Relaxed crystal structures

Mo3Co3N (Fd-3m), relaxed in r2SCAN:
{"group": "Fd-3m", "origin": 2, "cell": {"a": 11.014}, "sites": [["Mo", "48f", 0.429, 0.125, 0.125], ["Co", "16c", 0, 0, 0], ["Co", "32e", 0.2051, 0.2051, 0.2051], ["N", "16d", 0.5, 0.5, 0.5]]}

Mo3Co3N (Fd-3m), relaxed in r2SCANh:
{"group": "Fd-3m", "origin": 2, "cell": {"a": 11.036}, "sites": [["Mo", "48f", 0.4301, 0.125, 0.125], ["Co", "16c", 0, 0, 0], ["Co", "32e", 0.206, 0.206, 0.206], ["N", "16d", 0.5, 0.5, 0.5]]}

Mo3Co3N (Fd-3m), relaxed in PBEsol:
{"group": "Fd-3m", "origin": 2, "cell": {"a": 10.862}, "sites": [["Mo", "48f", 0.4207, 0.125, 0.125], ["Co", "16c", 0, 0, 0], ["Co", "32e", 0.2081, 0.2081, 0.2081], ["N", "16d", 0.5, 0.5, 0.5]]}

Nb2N (P-31m), relaxed in r2SCAN:
{"group": "P-31m", "cell": {"a": 5.303, "c": 4.977}, "sites": [["Nb", "6k", 0.3337, 0, 0.2482], ["N", "1a", 0, 0, 0], ["N", "2d", "1/3", "2/3", 0.5]]}

V2N (P-31m), relaxed in r2SCAN:
{"group": "P-31m", "cell": {"a": 4.876, "c": 4.516}, "sites": [["V", "6k", 0.3366, 0, 0.2459], ["N", "1a", 0, 0, 0], ["N", "2d", "1/3", "2/3", 0.5]]}
